Relaxed surfaces of Zr2Ti6CrMn6Fe9 (R-3m)

Miller indices refer to the conventional cell with roughly a = 9.7 Å, c = 11.9 Å. A slab's termination, or an adsorbate's site, needn't be the most stable one. Unless it was free, the lattice is the bulk crystal's, which may come from another functional.

A (11-23) slab (4 Cr, 36 Fe, 24 Mn, 24 Ti and 8 Zr atoms, net moment 105.6 μB), relaxed in r2SCAN with the first 38 atoms held:
96
Lattice="6.9536 0 0 0.1214 15.6564 0 0 0 28.0086" pbc="T T F"
Ti 1.016 4.242 11.732
Ti 4.527 12.083 11.709
Mn 0.269 6.974 12.045
Fe 5.359 3.066 12.084
Fe 3.72 14.827 12.084
Mn 1.921 10.89 12.18
Zr 2.729 1.909 12.516
Ti 6.302 9.698 12.455
Fe 5.359 0.721 12.852
Fe 3.659 4.631 12.859
Fe 1.959 8.541 12.866
Cr 0.243 12.459 12.859
Zr 4.589 7.353 13.203
Ti 1.138 15.221 13.264
Mn 5.518 14.028 13.538
Fe 1.959 6.196 13.635
Fe 3.72 10.091 13.635
Mn 0.095 2.288 13.674
Ti 6.302 5.02 13.987
Ti 2.912 12.836 14.01
Mn 5.518 11.596 14.335
Fe 0.243 7.746 14.403
Fe 3.78 15.574 14.403
Mn 1.921 3.896 14.47
Ti 4.527 2.656 14.796
Ti 1.138 10.472 14.819
Mn 0.391 13.203 15.131
Fe 3.72 5.4 15.171
Fe 5.48 9.296 15.171
Mn 1.921 1.463 15.267
Ti 6.302 0.271 15.541
Zr 2.85 8.139 15.602
Cr 0.243 3.033 15.946
Fe 5.48 6.95 15.939
Fe 3.78 10.861 15.946
Fe 2.081 14.771 15.953
Zr 4.71 13.583 16.29
Ti 1.138 5.794 16.351
Mn 6.46 5.287 7.455
Ti 5.824 8.297 8.03
Mn 1.64 7.288 8.124
Fe 3.931 3.309 8.255
Fe 0.246 10.699 8.347
Mn 6.916 0.679 8.817
Ti 4.262 5.887 8.824
Ti 1.052 13.604 8.92
Mn 1.782 4.686 9.006
Fe 5.428 12.501 8.969
Fe 3.498 8.619 9.083
Zr 2.831 11.329 9.393
Ti 6.193 3.439 9.54
Fe 1.842 2.296 9.736
Cr 0.073 6.238 9.724
Fe 5.354 10.169 9.757
Fe 3.775 14.015 9.799
Zr 4.377 1.105 10.076
Ti 1.018 9.015 10.209
Fe 3.578 3.845 10.532
Mn 5.367 7.815 10.484
Fe 1.942 15.604 10.474
Mn 0.138 11.709 10.553
Ti 2.756 6.611 10.964
Ti 6.294 14.457 10.959
Fe 0.106 1.484 11.252
Mn 5.389 5.378 11.268
Fe 3.657 9.358 11.34
Mn 1.963 13.298 11.372
Mn 5.506 4.595 16.646
Fe 3.709 0.651 16.734
Fe 2.091 12.447 16.738
Mn 0.215 8.511 16.773
Ti 6.382 11.234 17.041
Ti 2.932 3.416 17.073
Mn 5.491 2.171 17.412
Fe 3.778 6.117 17.491
Mn 2.064 10.113 17.586
Fe 0.401 14.029 17.551
Ti 1.148 1.097 17.855
Ti 4.644 8.872 17.86
Mn 0.406 3.819 18.246
Fe 5.627 15.526 18.238
Fe 3.818 11.678 18.317
Mn 2.034 7.632 18.369
Ti 6.362 6.466 18.516
Zr 2.985 14.424 18.722
Fe 5.642 13.192 18.943
Fe 3.735 1.429 18.997
Fe 2.146 5.251 19.018
Cr 0.357 9.249 19.119
Ti 1.176 12.083 19.174
Zr 4.735 4.094 19.412
Fe 2.178 2.943 19.698
Fe 3.881 6.798 19.758
Mn 5.605 10.842 19.854
Ti 3.116 9.461 19.983
Mn 5.612 8.271 20.596
